Relaxed surfaces of Co2Si (Pnma)

Miller indices refer to the conventional cell with roughly a = 4.9 Å, b = 3.7 Å, c = 7.1 Å. A slab's termination, or an adsorbate's site, needn't be the most stable one. Unless it was free, the lattice is the bulk crystal's, which may come from another functional.

A (210) slab (40 Co and 20 Si atoms, net moment 39.6 μB), relaxed in r2SCAN:
60
Lattice="6.9656 0 0 0 8.858 0 0 0 22.8682" pbc="T T F"
Si 0.79 2.481 7.032
Si 2.692 6.91 7.032
Co 1.433 0.228 7.065
Co 2.05 4.657 7.065
Co 3.058 2.191 7.292
Co 0.425 6.62 7.292
Si 4.33 4.073 7.633
Co 6.59 4.3 7.586
Si 6.119 8.502 7.633
Co 3.859 8.729 7.586
Co 5.468 1.915 7.67
Co 4.981 6.344 7.67
Co 1.562 3.338 9.052
Co 1.92 7.767 9.052
Co 0.43 0.984 9.171
Si 2.791 1.031 9.221
Co 3.053 5.413 9.171
Si 0.691 5.46 9.221
Co 3.958 2.946 9.608
Co 6.491 7.375 9.608
Si 6.273 2.91 9.675
Si 4.175 7.339 9.675
Co 5.053 0.646 9.76
Co 5.396 5.075 9.76
Co 1.932 2.017 11.076
Si 2.768 4.19 11.118
Co 1.551 6.446 11.076
Si 0.715 8.619 11.118
Co 0.444 4.111 11.254
Co 3.039 8.54 11.254
Co 6.522 1.647 11.614
Co 3.927 6.076 11.614
Si 4.198 1.568 11.75
Co 5.034 3.741 11.792
Si 6.25 5.997 11.75
Co 5.414 8.17 11.792
Co 1.57 0.683 13.108
Co 1.913 5.112 13.108
Si 0.692 2.849 13.193
Si 2.79 7.278 13.193
Co 3.008 2.813 13.26
Co 0.475 7.242 13.26
Si 6.274 0.299 13.647
Si 4.174 4.728 13.647
Co 3.913 0.346 13.697
Co 6.536 4.775 13.697
Co 5.403 2.42 13.817
Co 5.045 6.849 13.817
Si 2.636 1.686 15.235
Co 1.498 3.843 15.198
Si 0.847 6.115 15.235
Co 1.985 8.272 15.198
Co 0.376 1.459 15.282
Co 3.107 5.888 15.282
Co 3.908 3.567 15.576
Co 6.54 7.996 15.576
Co 4.916 1.102 15.803
Si 6.175 3.277 15.836
Co 5.533 5.531 15.803
Si 4.273 7.706 15.836

A (210) slab with O added as an adsorbate (40 Co, 1 O and 20 Si atoms, net moment 39.3 μB), relaxed in r2SCAN with the first 30 atoms held:
61
Lattice="6.9656 0 0 0 8.858 0 0 0 22.8682" pbc="T T F"
Co 1.433 0.228 5.815
Si 0.79 2.481 5.782
Co 2.05 4.657 5.815
Si 2.692 6.91 5.782
Co 3.058 2.191 6.042
Co 0.425 6.62 6.042
Co 6.59 4.3 6.336
Co 3.859 8.729 6.336
Co 5.468 1.915 6.42
Si 4.33 4.073 6.383
Co 4.981 6.344 6.42
Si 6.119 8.502 6.383
Co 1.562 3.338 7.802
Co 1.92 7.767 7.802
Co 0.43 0.984 7.921
Co 3.053 5.413 7.921
Si 2.791 1.031 7.971
Si 0.691 5.46 7.971
Co 3.958 2.946 8.358
Si 6.273 2.91 8.425
Si 4.175 7.339 8.425
Co 6.491 7.375 8.358
Co 5.053 0.646 8.51
Co 5.396 5.075 8.51
Co 1.932 2.017 9.826
Co 1.551 6.446 9.826
Si 2.768 4.19 9.868
Si 0.715 8.619 9.868
Co 0.444 4.111 10.004
Co 3.039 8.54 10.004
Co 6.52 1.645 10.367
Co 3.926 6.074 10.357
Si 4.205 1.569 10.504
Co 5.032 3.743 10.55
Si 6.243 5.983 10.519
Co 5.419 8.167 10.544
Co 1.934 5.101 11.843
Co 1.553 0.666 11.859
Si 0.71 2.853 11.921
Si 2.768 7.296 11.911
Co 3.033 2.809 12.025
Co 0.462 7.198 12.053
Co 3.897 0.346 12.447
Si 6.258 0.269 12.425
Si 4.225 4.699 12.468
Co 6.541 4.752 12.488
Co 5.017 6.855 12.546
Co 5.43 2.434 12.589
Co 1.595 3.823 13.876
Co 2.992 5.935 13.944
Co 0.412 1.411 14.034
Si 2.663 1.673 13.992
Si 0.711 6.023 14.037
Co 1.894 8.239 13.951
Co 3.923 3.558 14.433
Co 6.504 7.977 14.401
Co 4.954 1.12 14.528
Si 6.409 3.326 14.478
Si 4.175 7.817 14.494
Co 5.314 5.726 14.638
O 5.441 4.061 15.602

A (210) slab (40 Co and 20 Si atoms, net moment 40.1 μB), relaxed in r2SCAN with the first 30 atoms held:
60
Lattice="6.9656 0 0 0 8.858 0 0 0 22.8682" pbc="T T F"
Co 1.433 0.228 5.815
Si 0.79 2.481 5.782
Co 2.05 4.657 5.815
Si 2.692 6.91 5.782
Co 3.058 2.191 6.042
Co 0.425 6.62 6.042
Co 6.59 4.3 6.336
Co 3.859 8.729 6.336
Co 5.468 1.915 6.42
Si 4.33 4.073 6.383
Co 4.981 6.344 6.42
Si 6.119 8.502 6.383
Co 1.562 3.338 7.802
Co 1.92 7.767 7.802
Co 0.43 0.984 7.921
Co 3.053 5.413 7.921
Si 2.791 1.031 7.971
Si 0.691 5.46 7.971
Co 3.958 2.946 8.358
Si 6.273 2.91 8.425
Si 4.175 7.339 8.425
Co 6.491 7.375 8.358
Co 5.053 0.646 8.51
Co 5.396 5.075 8.51
Co 1.932 2.017 9.826
Co 1.551 6.446 9.826
Si 2.768 4.19 9.868
Si 0.715 8.619 9.868
Co 0.444 4.111 10.004
Co 3.039 8.54 10.004
Co 6.526 1.645 10.363
Co 3.921 6.073 10.364
Si 4.202 1.565 10.498
Co 5.038 3.739 10.54
Si 6.244 5.988 10.513
Co 5.415 8.167 10.536
Co 1.567 0.681 11.861
Si 0.697 2.859 11.941
Co 1.905 5.112 11.87
Si 2.773 7.289 11.932
Co 3.016 2.81 12.013
Co 0.466 7.23 12.019
Si 6.269 0.281 12.41
Si 4.169 4.735 12.384
Co 3.913 0.349 12.456
Co 6.52 4.772 12.499
Co 5.419 2.413 12.551
Co 5.02 6.868 12.554
Co 1.563 3.819 13.935
Co 1.954 8.259 13.935
Co 0.41 1.419 14.037
Si 2.671 1.686 13.999
Co 3.143 5.889 14.047
Si 0.892 6.089 13.989
Co 3.984 3.566 14.317
Co 6.518 7.948 14.354
Si 6.255 3.279 14.548
Si 4.205 7.807 14.541
Co 4.966 1.132 14.555
Co 5.499 5.624 14.562
